Relaxed crystal structures

AgSbP2 (I-42d), relaxed in r2SCAN+rVV10:
{"group": "I-42d", "cell": {"a": 5.82, "c": 11.296}, "sites": [["Ag", "4a", 0, 0, 0], ["Sb", "4b", 0, 0, 0.5], ["P", "8d", 0.2439, 0.25, 0.125]]}

NaAg2Sb (I-42d), relaxed in r2SCAN+rVV10:
{"group": "I-42d", "cell": {"a": 4.823, "c": 18.312}, "sites": [["Sb", "4a", 0, 0, 0], ["Na", "4b", 0, 0, 0.5], ["Ag", "8d", 0.1519, 0.25, 0.125]]}

AgAuTe2 (I-42d), relaxed in r2SCAN+rVV10:
{"group": "I-42d", "cell": {"a": 7.789, "c": 6.274}, "sites": [["Ag", "4a", 0, 0, 0], ["Au", "4b", 0, 0, 0.5], ["Te", "8d", 0.266, 0.25, 0.125]]}

AgP3 (I-42d), relaxed in r2SCAN+rVV10:
{"group": "I-42d", "cell": {"a": 5.578, "c": 9.906}, "sites": [["Ag", "4a", 0, 0, 0], ["P", "4b", 0, 0, 0.5], ["P", "8d", 0.2898, 0.25, 0.125]]}

AgSbTe2 (I-42d), relaxed in r2SCAN+rVV10:
{"group": "I-42d", "cell": {"a": 6.43, "c": 14.088}, "sites": [["Ag", "4a", 0, 0, 0], ["Sb", "4b", 0, 0, 0.5], ["Te", "8d", 0.2257, 0.25, 0.125]]}

AgSbTe2 (I-42d), relaxed in r2SCAN+rVV10:
{"group": "I-42d", "cell": {"a": 8.254, "c": 6.287}, "sites": [["Ag", "4a", 0, 0, 0], ["Sb", "4b", 0, 0, 0.5], ["Te", "8d", 0.2349, 0.25, 0.125]]}
